Relaxed point defects in PdP4F12 (I-43m)

Each is one defect in a periodic cell, named by the atoms that it adds and removes. Nearby atoms may have rearranged, and its site needn't be the most stable one. Unless it was free, the lattice is the bulk crystal's, which may come from another functional.

One interstitial H atom (F48HP16Pd4, charge +1), loosely relaxed in r2SCAN+rVV10:
69
Lattice="-8.0597 -8.0597 0 -8.0597 0 -8.0597 0 -8.0597 -8.0597" pbc="T T T"
P -14.828 -14.813 -14.822
P -9.365 -9.359 -14.821
P -10.807 -13.374 -13.408
P -13.398 -10.757 -13.427
F -9.252 -9.248 -13.264
F -6.883 -6.875 -13.265
Pd -12.109 -12.059 -12.112
F -6.98 -9.124 -10.993
F -9.252 -10.876 -10.902
F -10.911 -9.202 -10.901
F -5.246 -6.862 -10.912
F -6.918 -5.204 -10.904
P -13.419 -13.364 -10.808
P -10.81 -10.761 -10.8
F -9.112 -7.017 -10.779
P -6.765 -9.374 -9.488
P -9.384 -14.81 -9.362
F -6.866 -10.912 -9.421
P -14.832 -9.359 -9.373
F -5.235 -9.21 -9.374
F -9.279 -13.252 -9.25
F -13.274 -9.255 -9.266
P -9.285 -6.864 -9.258
F -5.244 -5.196 -9.251
F -10.923 -10.877 -9.242
F -2.881 -6.863 -9.247
F -6.885 -2.855 -9.247
F -10.811 -6.999 -9.118
F -9.106 -5.346 -9.093
Pd -0.008 -8.06 -8.064
Pd -7.991 -8.213 -7.914
H -7.128 -9.136 -7.002
F -6.983 -5.135 -6.991
F -6.877 -13.254 -6.862
F -9.46 -10.925 -6.851
F -5.221 -10.862 -6.928
F -11.064 -9.163 -6.944
F -2.864 -9.249 -6.869
F -13.27 -6.867 -6.867
F -5.231 -6.749 -6.911
F -10.904 -5.22 -6.908
F -9.252 -2.856 -6.87
F -5.237 -2.86 -6.862
F -2.809 -5.309 -6.84
P -9.556 -9.39 -6.724
P -6.762 -6.641 -6.75
F -6.905 -10.844 -5.284
F -5.228 -9.195 -5.263
P -2.723 -5.377 -5.281
P -5.341 -2.754 -5.306
F -9.453 -9.25 -5.192
F -10.92 -6.872 -5.23
F -6.863 -6.712 -5.211
F -9.249 -5.215 -5.234
F -6.896 -2.875 -5.184
F -5.235 -1.198 -5.189
F -2.843 -6.927 -5.121
F -1.17 -5.262 -5.145
Pd -4.033 -4.054 -4.009
F -6.886 -9.262 -2.872
F -9.283 -6.855 -2.862
F -5.18 -6.919 -2.815
F -6.878 -5.278 -2.787
F -1.173 -2.925 -2.799
F -2.809 -1.223 -2.754
P -5.32 -5.366 -2.699
P -2.725 -2.782 -2.685
F -5.185 -5.251 -1.145
F -2.847 -2.941 -1.134

One interstitial H atom (F48HP16Pd4, charge -1), loosely relaxed in r2SCAN+rVV10:
69
Lattice="-8.0597 -8.0597 0 -8.0597 0 -8.0597 0 -8.0597 -8.0597" pbc="T T T"
P -14.839 -14.81 -14.843
P -9.373 -9.361 -14.817
P -13.418 -10.922 -13.428
F -9.311 -9.194 -13.264
F -6.892 -6.849 -13.288
Pd -12.151 -12.273 -12.167
H -11.103 -9.475 -11.107
F -9.348 -10.917 -11.034
F -7.006 -9.272 -10.964
F -9.255 -6.295 -10.998
P -10.918 -10.84 -10.918
F -5.393 -6.989 -10.852
F -6.916 -5.181 -10.878
P -5.384 -5.423 -10.803
F -10.161 -8.151 -10.111
P -9.484 -6.706 -9.472
P -9.387 -14.849 -9.386
P -14.815 -9.369 -9.382
P -6.873 -9.334 -9.398
F -5.297 -9.338 -9.353
F -9.282 -13.294 -9.287
F -11.04 -10.916 -9.349
F -7.056 -10.892 -9.259
F -13.263 -9.205 -9.318
F -2.881 -6.912 -9.27
F -11 -6.248 -9.263
F -5.216 -5.274 -9.253
F -6.82 -2.86 -9.245
F -9.01 -5.173 -9.031
Pd -8.041 -8.034 -8.029
F -9.267 -10.892 -7.035
F -10.97 -9.273 -6.995
F -6.916 -13.26 -6.915
F -5.251 -10.938 -6.931
P -9.404 -9.334 -6.858
F -2.866 -9.269 -6.914
F -5.189 -6.944 -6.858
F -13.284 -6.844 -6.902
F -10.856 -5.18 -6.916
F -2.955 -5.161 -6.937
F -5.223 -2.772 -6.882
P -6.753 -6.758 -6.751
F -9.242 -2.854 -6.809
F -6.739 -5.182 -6.736
F -10.852 -6.995 -5.396
P -10.792 -5.429 -5.384
P -2.743 -5.29 -5.391
F -1.192 -5.11 -5.386
F -6.92 -10.925 -5.259
F -9.363 -9.333 -5.281
F -2.776 -6.851 -5.305
P -5.323 -2.688 -5.323
F -5.153 -9.377 -5.175
F -6.842 -6.945 -5.187
F -9.243 -5.287 -5.204
F -6.881 -2.771 -5.216
F -5.192 -1.132 -5.193
Pd -4.038 -4.023 -4.042
F -6.941 -5.151 -2.957
F -6.917 -9.272 -2.874
F -9.272 -6.92 -2.88
F -5.315 -6.843 -2.76
F -1.152 -2.902 -2.82
F -2.801 -1.224 -2.798
P -5.394 -5.281 -2.743
P -2.704 -2.786 -2.702
F -5.393 -5.091 -1.193
F -2.826 -2.903 -1.15
Pd -8.064 -8.069 -0.025

One interstitial H atom (F48HP16Pd4, atomic moments summing to 0.8 μB), loosely relaxed in r2SCAN+rVV10:
69
Lattice="-8.0597 -8.0597 0 -8.0597 0 -8.0597 0 -8.0597 -8.0597" pbc="T T T"
P -14.833 -14.816 -14.814
P -9.386 -9.364 -14.817
P -10.767 -13.418 -13.374
P -13.369 -10.836 -13.342
F -9.283 -9.252 -13.261
F -6.885 -6.857 -13.257
Pd -12.047 -12.132 -12.046
F -6.779 -9.323 -11.056
F -9.209 -10.89 -10.868
F -10.893 -9.245 -10.884
F -9.238 -6.868 -10.918
F -5.223 -6.911 -10.866
F -6.868 -5.227 -10.886
P -13.373 -13.413 -10.759
P -10.767 -10.801 -10.762
P -6.759 -9.359 -9.488
P -9.374 -14.822 -9.354
P -14.835 -9.366 -9.369
P -9.405 -6.752 -9.368
F -6.883 -10.904 -9.295
F -13.278 -9.255 -9.273
F -5.217 -9.244 -9.272
F -10.967 -6.818 -9.291
F -6.885 -2.863 -9.266
F -9.264 -13.266 -9.242
F -10.884 -10.894 -9.204
F -2.869 -6.874 -9.237
F -9.226 -5.206 -9.232
F -5.221 -5.236 -9.202
Pd -0.013 -8.068 -8.055
Pd -7.988 -8.131 -7.987
H -7.092 -9.174 -6.962
F -6.896 -13.264 -6.879
F -9.3 -10.913 -6.866
F -2.88 -9.245 -6.878
F -13.276 -6.859 -6.865
F -5.222 -6.841 -6.88
F -10.893 -5.236 -6.87
F -2.846 -5.23 -6.894
F -9.281 -2.861 -6.867
F -5.29 -2.819 -6.903
F -5.198 -10.964 -6.834
P -6.765 -6.632 -6.762
F -6.794 -5.065 -6.802
F -11.103 -9.388 -6.724
P -9.528 -9.372 -6.743
P -2.756 -5.324 -5.336
P -5.384 -2.715 -5.346
F -5.2 -9.284 -5.158
F -9.295 -9.249 -5.202
F -10.886 -6.915 -5.22
F -2.867 -6.88 -5.208
F -6.885 -6.825 -5.217
F -9.209 -5.253 -5.225
F -1.201 -5.215 -5.208
F -6.938 -2.837 -5.22
F -5.284 -1.159 -5.234
F -6.855 -10.987 -5.131
Pd -4.064 -4.019 -4.046
F -6.904 -9.243 -2.861
F -9.27 -6.871 -2.851
F -5.25 -6.876 -2.851
F -6.924 -5.218 -2.844
F -1.204 -2.857 -2.848
F -2.851 -1.171 -2.831
P -5.367 -5.32 -2.744
P -2.759 -2.729 -2.739
F -5.249 -5.209 -1.188
F -2.872 -2.86 -1.184

One interstitial Mg atom (F48MgP16Pd4, charge +2), loosely relaxed in r2SCAN+rVV10:
69
Lattice="-8.0597 -8.0597 0 -8.0597 0 -8.0597 0 -8.0597 -8.0597" pbc="T T T"
P -14.654 -14.842 -15.171
P -9.222 -9.191 -14.823
F -6.693 -7.023 -13.522
P -10.797 -13.327 -13.43
F -8.937 -8.715 -13.242
Pd -12.211 -12.108 -12.134
Mg -8.078 -7.231 -12.129
F -9.348 -10.863 -11.17
F -6.957 -5.814 -11.174
F -4.937 -7.007 -11.14
F -10.999 -9.203 -11.019
F -7.212 -8.721 -11.011
P -13.377 -13.564 -10.946
P -10.881 -10.759 -10.877
F -9.429 -6.969 -10.72
F -7.098 -10.706 -9.696
P -9.364 -14.811 -9.496
P -14.815 -9.496 -9.546
F -5.394 -9.12 -9.528
F -13.268 -9.391 -9.397
P -6.94 -9.19 -9.429
F -5.436 -5.486 -9.397
F -6.897 -2.978 -9.366
F -9.215 -13.268 -9.34
F -10.828 -10.847 -9.323
F -2.841 -6.854 -9.26
F -9.353 -5.195 -9.175
P -9.521 -6.736 -9.067
F -11.065 -6.823 -9.038
Pd -8.139 -8.048 -7.966
F -13.111 -6.879 -7.143
F -6.755 -13.301 -6.993
F -5.149 -10.886 -7.019
F -5.214 -6.835 -6.874
F -10.859 -5.019 -6.915
F -5.259 -2.825 -6.889
F -9.296 -11.001 -6.828
F -10.944 -9.311 -6.819
F -2.617 -5.476 -6.776
F -6.911 -5.197 -6.82
P -9.401 -9.455 -6.656
F -2.705 -9.073 -6.674
P -6.757 -6.74 -6.67
F -9.107 -2.649 -6.481
F -6.92 -10.9 -5.455
P -5.363 -10.777 -5.475
F -10.88 -6.826 -5.391
F -5.251 -9.227 -5.347
P -5.248 -2.735 -5.333
P -2.739 -5.488 -5.228
F -9.258 -5.12 -5.186
F -5.13 -1.178 -5.205
F -9.32 -9.381 -5.104
F -6.798 -6.835 -5.118
F -6.792 -2.82 -5.092
F -3.069 -7.004 -5.029
F -1.087 -5.765 -4.999
Pd -3.931 -4.067 -4.045
F -6.852 -9.416 -3.037
F -9.356 -6.834 -2.989
F -6.892 -5.13 -2.948
P -5.354 -5.279 -2.756
F -2.894 -1.149 -2.833
F -5.277 -6.838 -2.709
F -1.202 -2.796 -2.672
P -2.76 -2.692 -2.661
F -5.305 -5.017 -1.213
F -2.974 -2.76 -1.115
Pd -7.985 -8.079 -0.162

One interstitial Mg atom (F48MgP16Pd4), loosely relaxed in r2SCAN+rVV10:
69
Lattice="-8.0597 -8.0597 0 -8.0597 0 -8.0597 0 -8.0597 -8.0597" pbc="T T T"
P -14.805 -14.809 -14.965
P -9.256 -9.303 -14.914
P -13.342 -10.869 -13.556
F -6.872 -6.941 -13.417
F -9.022 -8.953 -13.321
Pd -12.098 -12.234 -12.321
Mg -9.787 -8.477 -11.456
F -9.141 -11.58 -11.325
P -10.593 -10.866 -11.219
F -6.895 -5.066 -11.125
P -13.421 -13.391 -10.972
F -5.417 -6.907 -10.989
F -7.801 -9.184 -10.864
F -8.872 -6.716 -10.773
F -5.688 -9.376 -9.82
F -10.5 -8.034 -9.779
F -10.752 -10.965 -9.618
P -14.75 -9.381 -9.542
F -13.2 -9.275 -9.47
F -10.684 -5.757 -9.489
P -9.415 -14.823 -9.398
P -7.181 -9.365 -9.354
F -5.278 -5.194 -9.409
F -6.82 -2.862 -9.382
F -7.36 -10.911 -9.284
F -2.892 -6.926 -9.183
P -9.339 -6.525 -9.185
F -9.308 -13.297 -9.138
F -8.54 -5.153 -9.034
Pd -8.116 -8.085 -7.823
F -5.208 -10.787 -7.072
F -13.253 -6.786 -7.02
F -10.806 -5.336 -7.017
F -6.955 -13.265 -6.949
F -9.307 -11.04 -6.922
F -11.02 -9.424 -6.903
F -5.152 -7.033 -6.902
F -5.355 -2.765 -6.889
F -2.743 -9.098 -6.805
P -9.475 -9.499 -6.684
F -6.692 -5.261 -6.701
F -9.242 -2.788 -6.672
P -6.678 -6.826 -6.612
F -2.752 -5.745 -6.62
P -10.79 -5.503 -5.454
F -6.852 -10.834 -5.384
F -10.922 -7.07 -5.4
F -9.225 -5.456 -5.301
P -5.35 -2.698 -5.332
F -5.059 -9.323 -5.244
F -5.205 -1.15 -5.174
F -9.487 -9.548 -5.116
P -2.683 -5.414 -5.1
F -6.897 -2.779 -5.108
F -6.601 -6.935 -5.05
F -1.135 -5.25 -5.005
F -2.687 -6.991 -4.62
Pd -4.053 -4.032 -4.037
F -6.859 -9.285 -3.029
F -9.407 -6.753 -2.896
F -6.958 -5.237 -2.868
F -2.909 -1.162 -2.762
P -5.412 -5.243 -2.682
F -1.261 -2.858 -2.662
P -2.815 -2.716 -2.651
F -5.196 -6.788 -2.595
F -5.374 -4.931 -1.154
F -3.032 -2.831 -1.107
Pd -8.011 -8.09 -0.147

One interstitial Mg atom (F48MgP16Pd4, charge -2), loosely relaxed in r2SCAN+rVV10:
69
Lattice="-8.0597 -8.0597 0 -8.0597 0 -8.0597 0 -8.0597 -8.0597" pbc="T T T"
F -10.757 -10.13 -14.767
P -9.259 -9.642 -14.795
P -15.048 -14.776 -14.72
F -10.054 -8.141 -13.727
P -13.366 -10.939 -13.532
F -8.784 -10.051 -13.347
F -7.14 -6.848 -13.165
Pd -12.05 -12.268 -12.341
Mg -10.675 -8.013 -11.96
P -10.908 -10.55 -11.23
F -7.211 -9.262 -11.034
F -6.786 -4.699 -10.971
P -13.372 -13.267 -10.87
F -8.702 -6.427 -10.852
F -9.404 -11.003 -10.849
F -5.626 -6.754 -10.768
F -9.484 -14.582 -10.696
F -10.412 -7.854 -10.101
F -11.432 -10.511 -9.704
P -7.001 -9.392 -9.483
F -5.437 -9.271 -9.495
F -7.067 -10.956 -9.389
F -10.512 -5.615 -9.446
P -14.777 -9.099 -9.328
P -9.187 -6.472 -9.337
F -5.11 -4.989 -9.332
F -14.613 -10.65 -9.232
P -9.632 -14.752 -9.141
F -13.28 -8.718 -9.077
F -3.114 -6.976 -9.12
F -8.356 -5.159 -8.946
F -9.696 -13.23 -8.794
Pd -8.149 -8.152 -8.026
Pd -0.125 -8 -8.046
F -9.713 -10.962 -7.266
F -8.766 -2.981 -7.35
F -5.14 -7.518 -7.066
F -5.38 -10.812 -7.042
F -6.399 -5.542 -6.963
P -9.604 -9.443 -6.917
F -11.135 -9.112 -6.933
F -10.691 -5.565 -6.914
F -4.968 -3.065 -6.921
P -6.618 -7.078 -6.799
F -7.102 -13.212 -6.747
F -13.48 -6.795 -6.703
F -3.314 -5.68 -6.359
F -6.782 -3.431 -5.475
F -5.693 -1.333 -5.522
F -9.45 -9.619 -5.364
P -5.328 -2.869 -5.407
P -10.637 -5.517 -5.345
F -6.854 -10.857 -5.208
F -5.028 -9.398 -5.198
F -6.564 -7.102 -5.225
F -9.076 -5.344 -5.234
F -10.656 -7.073 -5.11
F -1.366 -5.093 -5.11
P -2.886 -5.55 -4.808
Pd -4.11 -3.813 -3.832
F -2.675 -0.957 -2.939
F -6.691 -9.007 -2.84
F -5.051 -6.678 -2.768
F -6.926 -5.284 -2.795
F -1.162 -2.743 -2.771
P -2.72 -2.515 -2.715
P -5.374 -5.131 -2.581
F -2.83 -2.477 -1.151
F -5.386 -5.174 -1.007

One interstitial Mg atom (F48MgP16Pd4, charge -1, atomic moments summing to 0.5 μB), loosely relaxed in r2SCAN+rVV10:
69
Lattice="-8.0597 -8.0597 0 -8.0597 0 -8.0597 0 -8.0597 -8.0597" pbc="T T T"
P -14.865 -14.823 -14.946
P -9.331 -9.3 -14.88
P -13.358 -10.86 -13.509
F -6.945 -6.932 -13.396
F -9.098 -9.001 -13.301
Pd -12.104 -12.198 -12.267
F -9.139 -11.693 -11.294
Mg -9.628 -8.507 -11.218
P -10.539 -10.891 -11.146
F -6.897 -5.028 -11.074
F -5.415 -6.867 -10.965
P -13.426 -13.354 -10.919
F -7.714 -9.254 -10.931
F -8.753 -6.822 -10.607
F -5.576 -9.433 -9.977
F -10.543 -5.508 -9.907
F -10.721 -7.992 -9.818
F -10.723 -11.055 -9.551
P -14.792 -9.397 -9.499
P -9.441 -14.833 -9.402
F -7.249 -10.993 -9.403
P -7.037 -9.431 -9.369
F -13.246 -9.297 -9.404
F -5.281 -5.172 -9.355
F -6.875 -2.877 -9.349
F -2.922 -6.923 -9.208
F -9.319 -13.317 -9.104
P -9.437 -6.441 -9.051
F -8.49 -5.148 -8.879
Pd -7.937 -8.197 -7.831
F -11.062 -5.194 -7.06
F -5.181 -10.848 -7.019
F -10.959 -9.37 -6.969
F -13.315 -6.835 -6.99
F -6.981 -13.275 -6.949
F -9.316 -11.046 -6.942
F -5.327 -2.752 -6.941
F -2.814 -9.071 -6.793
F -5.085 -6.953 -6.847
P -9.405 -9.484 -6.748
F -6.7 -5.262 -6.723
F -9.342 -2.79 -6.7
P -6.646 -6.837 -6.649
F -2.579 -5.759 -6.555
F -10.998 -6.999 -5.501
P -10.882 -5.431 -5.519
F -9.31 -5.389 -5.504
F -6.868 -10.879 -5.358
P -5.374 -2.711 -5.38
F -5.127 -9.304 -5.251
F -9.461 -9.507 -5.169
F -6.932 -2.791 -5.222
F -5.246 -1.158 -5.207
F -6.641 -6.911 -5.072
P -2.634 -5.412 -5.03
F -1.107 -5.158 -4.84
F -2.599 -6.956 -4.535
Pd -4.097 -4.024 -4.069
F -6.881 -9.294 -2.988
F -9.413 -6.729 -2.9
F -6.942 -5.32 -2.805
F -2.878 -1.148 -2.841
F -5.148 -6.836 -2.652
P -5.385 -5.294 -2.687
F -1.282 -2.879 -2.69
P -2.834 -2.706 -2.689
F -5.297 -5.031 -1.15
F -3.052 -2.762 -1.14
Pd -8.064 -8.104 -0.127

One interstitial Mg atom (F48MgP16Pd4, charge +1, atomic moments summing to 0.6 μB), loosely relaxed in r2SCAN+rVV10:
69
Lattice="-8.0597 -8.0597 0 -8.0597 0 -8.0597 0 -8.0597 -8.0597" pbc="T T T"
P -9.28 -9.377 -14.975
P -14.823 -14.815 -14.877
F -9.124 -9.173 -13.322
F -6.954 -6.945 -13.328
Pd -12.119 -12.222 -12.359
Mg -9.649 -8.363 -11.582
F -9.225 -11.635 -11.238
P -10.654 -10.953 -11.165
F -6.858 -5.004 -11.023
P -13.393 -13.322 -10.867
F -7.833 -9.196 -10.928
F -5.367 -6.825 -10.9
F -8.84 -6.646 -10.776
F -5.712 -9.371 -9.896
F -10.438 -8.252 -9.942
F -10.896 -11.074 -9.616
P -14.729 -9.362 -9.502
F -10.711 -5.906 -9.476
P -9.405 -14.818 -9.361
P -7.192 -9.368 -9.405
F -13.179 -9.273 -9.424
F -7.372 -10.913 -9.339
F -5.197 -5.08 -9.329
F -6.816 -2.844 -9.344
F -2.884 -6.925 -9.168
P -9.296 -6.508 -9.183
F -9.306 -13.29 -9.094
F -8.609 -5.103 -8.989
Pd -8.119 -8.073 -7.878
F -5.246 -10.697 -7.106
F -9.366 -11.01 -6.964
F -10.766 -5.39 -7.002
F -6.944 -13.266 -6.862
F -11.034 -9.344 -6.925
F -2.767 -9.177 -6.889
F -5.146 -7.037 -6.923
F -13.266 -6.8 -6.856
F -5.354 -2.77 -6.879
F -9.26 -2.869 -6.838
P -9.493 -9.469 -6.714
F -2.734 -5.682 -6.655
F -6.697 -5.274 -6.73
P -6.675 -6.836 -6.65
P -5.315 -10.771 -5.545
F -6.868 -10.759 -5.4
P -10.705 -5.485 -5.445
F -10.858 -7.03 -5.302
F -9.158 -5.393 -5.287
P -5.371 -2.728 -5.321
F -5.042 -9.262 -5.242
F -9.487 -9.515 -5.15
F -6.629 -6.964 -5.091
P -2.661 -5.376 -5.132
F -6.921 -2.833 -5.115
F -5.248 -1.18 -5.133
F -1.119 -5.16 -5.039
F -2.571 -6.989 -4.697
Pd -4.052 -4.055 -4.035
F -6.828 -9.268 -2.991
F -9.382 -6.735 -2.86
F -6.952 -5.258 -2.868
F -2.921 -1.164 -2.776
P -5.405 -5.276 -2.678
F -1.26 -2.845 -2.67
P -2.816 -2.717 -2.666
F -5.193 -6.821 -2.625
F -5.37 -4.995 -1.142
F -3.038 -2.837 -1.121
Pd -8.006 -8.087 -0.099

One interstitial Mg atom (F48MgP16Pd4, charge -3, atomic moments summing to 0.5 μB), loosely relaxed in r2SCAN+rVV10:
69
Lattice="-8.0597 -8.0597 0 -8.0597 0 -8.0597 0 -8.0597 -8.0597" pbc="T T T"
P -14.658 -14.97 -14.829
P -9.462 -8.964 -14.708
F -9.208 -10.558 -14.478
F -13.439 -14.253 -13.813
P -13.193 -10.759 -13.443
F -7.396 -7.212 -13.31
Mg -9.119 -7.858 -12.352
F -9.918 -6.131 -12.326
Pd -11.821 -11.935 -12.143
F -9.722 -9.588 -11.83
F -6.625 -5.244 -11.527
F -4.976 -6.889 -11.167
P -13.187 -13.386 -11.08
F -6.86 -9.25 -10.69
P -10.679 -10.684 -10.477
F -9.195 -10.823 -9.959
F -11.034 -9.233 -9.968
P -9.025 -7.087 -9.76
F -8.478 -5.568 -9.701
P -9.309 -14.774 -9.456
F -10.56 -6.671 -9.454
F -5.378 -5.263 -9.537
P -14.86 -9.485 -9.379
F -9.114 -13.22 -9.296
F -2.831 -6.668 -9.297
F -6.927 -3.003 -9.298
F -6.619 -11.054 -9.215
F -11.256 -11.347 -9.122
P -6.691 -9.483 -9.126
F -5.14 -9.225 -9.12
F -13.327 -9.455 -9.01
Pd -8.089 -8.223 -7.929
F -5.301 -6.92 -7.466
F -6.912 -5.219 -7.2
F -2.956 -9.143 -7.096
F -7.135 -13.487 -7.023
F -10.531 -4.876 -6.977
F -5.043 -10.994 -6.934
P -6.757 -6.757 -6.935
F -3.858 -4.859 -6.908
F -11.094 -9.122 -6.811
F -9.551 -10.879 -6.675
P -9.537 -9.309 -6.662
F -5.552 -2.701 -6.615
F -1.704 -5.403 -6.435
F -3.543 -6.815 -5.697
P -3.039 -5.321 -5.602
F -5.209 -9.189 -5.415
F -10.635 -6.614 -5.417
F -6.42 -6.609 -5.396
P -10.46 -5.052 -5.423
F -6.681 -11.01 -5.261
F -8.893 -5.052 -5.284
F -9.51 -9.14 -5.094
P -5.453 -2.651 -5.057
F -5.326 -1.089 -4.927
F -6.992 -2.756 -4.77
Pd -4.044 -3.967 -3.93
F -9.335 -6.708 -2.989
F -1.032 -2.945 -3.048
F -6.588 -9.449 -2.9
F -4.94 -6.983 -2.884
F -6.711 -5.437 -2.743
P -5.145 -5.444 -2.668
P -2.553 -2.86 -2.686
F -2.657 -1.3 -2.569
F -2.428 -3.177 -1.162
F -5.017 -5.432 -1.107
Pd -8.151 -8.147 -0.254

One interstitial Mg atom (F48MgP16Pd4, charge -4), loosely relaxed in r2SCAN+rVV10:
69
Lattice="-8.0597 -8.0597 0 -8.0597 0 -8.0597 0 -8.0597 -8.0597" pbc="T T T"
F -14.294 -13.265 -14.928
P -14.791 -14.76 -14.728
P -9.14 -9.316 -14.405
P -13.346 -10.775 -13.433
F -6.71 -6.726 -13.056
F -8.88 -8.275 -13.008
Mg -8.799 -6.352 -12.477
Pd -12.111 -12.166 -12.212
F -10.57 -9.452 -11.179
F -9.119 -11.309 -11.093
P -10.66 -11.014 -11.026
P -13.198 -13.493 -10.808
F -7.167 -9.477 -10.827
F -5.022 -7.001 -10.778
F -6.712 -5.395 -10.682
F -10.818 -7.045 -9.777
P -9.217 -6.811 -9.849
F -10.768 -11.024 -9.455
P -14.707 -9.451 -9.276
P -6.985 -9.516 -9.259
F -13.117 -9.388 -9.267
F -5.422 -9.359 -9.273
F -9.238 -5.291 -9.316
F -4.852 -5.194 -9.284
F -6.719 -2.976 -9.225
P -9.265 -14.912 -9.137
F -7.025 -11.085 -9.112
F -9.162 -13.339 -8.992
F -2.765 -6.91 -8.894
Pd -8.213 -8.099 -8.126
Pd -15.958 -8.176 -8.024
F -5.34 -7.235 -7.233
F -6.718 -5.286 -7.16
F -9.366 -10.796 -7.066
F -10.965 -6.137 -7.084
P -6.83 -6.835 -6.959
F -5.106 -10.69 -6.93
F -11.153 -9.286 -6.847
P -9.582 -9.264 -6.82
F -10.453 -4 -6.68
F -13.266 -7.222 -6.643
F -4.1 -5.204 -6.551
F -5.417 -2.743 -6.608
F -2.619 -8.804 -6.538
F -8.365 -13.94 -6.279
P -10.746 -5.345 -5.725
F -9.17 -5.451 -5.483
P -2.915 -4.714 -5.525
F -6.855 -10.807 -5.371
F -6.743 -6.821 -5.388
F -9.427 -9.294 -5.257
F -5.13 -9.237 -5.091
F -7.114 -3.172 -5.071
F -10.882 -6.846 -4.961
F -2.679 -6.337 -4.963
P -5.613 -2.696 -5.038
F -5.879 -1.144 -4.997
F -0.918 -4.58 -3.998
Pd -4.198 -3.778 -3.762
F -5.086 -6.899 -3.117
F -6.786 -9.369 -2.797
F -9.336 -6.861 -2.652
F -6.829 -5.41 -2.739
P -5.244 -5.384 -2.701
F -1.312 -2.418 -2.577
F -3.099 -0.947 -2.643
P -2.878 -2.506 -2.509
F -5.091 -5.625 -1.154
F -2.946 -2.587 -0.937

One interstitial Na atom (F48NaP16Pd4, charge -1), loosely relaxed in r2SCAN+rVV10:
69
Lattice="-8.0597 -8.0597 0 -8.0597 0 -8.0597 0 -8.0597 -8.0597" pbc="T T T"
P -14.868 -14.831 -14.837
P -9.419 -9.368 -14.814
P -13.418 -10.999 -13.384
F -9.427 -9.125 -13.262
F -6.94 -6.853 -13.285
Pd -12.238 -12.435 -12.229
Na -11.546 -8.253 -11.531
F -9.411 -11.29 -11.07
F -9.279 -6.304 -11.013
P -10.982 -10.898 -10.943
F -7.006 -9.328 -10.899
P -5.381 -5.51 -10.785
F -6.933 -5.299 -10.778
F -5.381 -7.089 -10.746
F -9.872 -8.323 -10.153
P -9.409 -6.766 -9.481
F -11.135 -11.291 -9.373
F -5.238 -9.45 -9.356
P -14.804 -9.346 -9.398
F -13.252 -9.083 -9.411
P -9.344 -14.833 -9.346
P -6.814 -9.378 -9.339
F -10.989 -6.528 -9.298
F -6.696 -2.84 -9.315
F -7.049 -10.926 -9.185
F -2.839 -6.846 -9.247
F -5.192 -5.324 -9.231
F -9.165 -13.304 -9.143
F -9.147 -5.2 -9.045
Pd -8.071 -0.07 -8.059
Pd -7.973 -8.009 -8
F -9.227 -10.916 -7.159
F -10.91 -9.278 -7.142
F -2.903 -9.225 -6.975
F -6.953 -13.285 -6.934
F -5.257 -10.855 -6.892
P -9.36 -9.371 -6.901
F -13.316 -6.862 -6.9
F -10.896 -5.35 -6.945
F -2.987 -5.163 -6.934
F -5.22 -2.652 -6.889
F -5.146 -6.905 -6.745
P -6.719 -6.742 -6.696
F -6.721 -5.165 -6.695
F -9.338 -2.862 -6.73
F -10.804 -7.109 -5.356
P -10.846 -5.531 -5.39
P -2.777 -5.18 -5.393
F -1.224 -5.08 -5.388
F -9.429 -9.474 -5.327
P -5.333 -2.555 -5.335
F -6.926 -10.847 -5.231
F -2.869 -6.759 -5.204
F -9.289 -5.336 -5.249
F -6.888 -2.647 -5.234
F -5.19 -1.007 -5.196
F -6.834 -6.911 -5.128
F -5.066 -9.429 -5.04
Pd -4.05 -3.905 -4.052
F -6.966 -9.209 -2.882
F -5.211 -6.758 -2.892
F -6.921 -5.139 -2.937
F -9.218 -6.827 -2.84
P -5.376 -5.178 -2.764
F -1.12 -2.963 -2.823
P -2.658 -2.747 -2.69
F -2.651 -1.183 -2.706
F -5.328 -5.111 -1.21
F -2.788 -2.936 -1.149

One interstitial Na atom (F48NaP16Pd4, charge -3), loosely relaxed in r2SCAN+rVV10:
69
Lattice="-8.0597 -8.0597 0 -8.0597 0 -8.0597 0 -8.0597 -8.0597" pbc="T T T"
P -9.361 -9.331 -14.853
P -15.074 -14.77 -14.709
P -13.402 -11 -13.429
F -9.273 -9.01 -13.316
F -6.702 -6.918 -13.164
Pd -12.205 -12.397 -12.232
Na -11.628 -8.121 -11.515
F -9.302 -11.218 -11.321
P -10.868 -10.827 -11.116
F -6.995 -9.207 -10.91
F -9.11 -6.242 -10.944
P -5.252 -5.473 -10.707
F -5.193 -7.049 -10.632
F -6.807 -5.326 -10.625
F -9.882 -8.24 -10.215
F -13.131 -9.135 -9.57
F -10.903 -11.16 -9.525
P -14.703 -9.39 -9.491
P -9.4 -6.721 -9.46
P -6.877 -9.341 -9.354
F -10.978 -6.435 -9.396
F -6.541 -2.897 -9.421
P -9.318 -14.866 -9.304
F -7.11 -10.891 -9.268
F -5.309 -9.38 -9.266
F -4.991 -5.232 -9.174
F -9.128 -13.336 -9.061
F -2.798 -6.859 -9.012
F -9.125 -5.179 -8.941
Pd -16.068 -8.254 -8.21
Pd -8.034 -8.035 -7.972
F -9.178 -10.946 -7.122
F -10.951 -9.401 -7.144
F -13.444 -6.914 -6.952
F -11.029 -5.4 -7.007
F -6.8 -13.208 -6.867
F -5.194 -10.88 -6.933
P -9.405 -9.417 -6.889
F -2.847 -9.044 -6.918
F -5.181 -6.998 -6.807
F -5.239 -2.772 -6.849
P -6.733 -6.79 -6.693
F -6.724 -5.218 -6.689
F -3.203 -4.927 -6.684
F -9.473 -2.832 -6.651
F -0.539 -6.331 -6.175
P -10.933 -5.59 -5.46
F -10.937 -7.165 -5.42
F -9.361 -5.451 -5.373
F -6.907 -10.827 -5.313
F -9.47 -9.479 -5.316
F -6.985 -2.59 -5.323
P -5.407 -2.582 -5.293
F -5.2 -1.028 -5.295
P -2.645 -4.952 -5.157
F -5.038 -9.436 -5.097
F -6.82 -6.977 -5.128
F -3.038 -6.573 -4.94
Pd -4.271 -3.803 -3.86
F -6.863 -9.298 -2.996
F -5.311 -6.753 -2.864
F -7.084 -5.244 -2.9
F -9.42 -6.756 -2.814
F -1.317 -2.882 -2.764
P -5.524 -5.153 -2.709
P -2.871 -2.663 -2.592
F -2.801 -1.083 -2.639
F -5.5 -5.2 -1.143
F -2.885 -2.807 -1.023
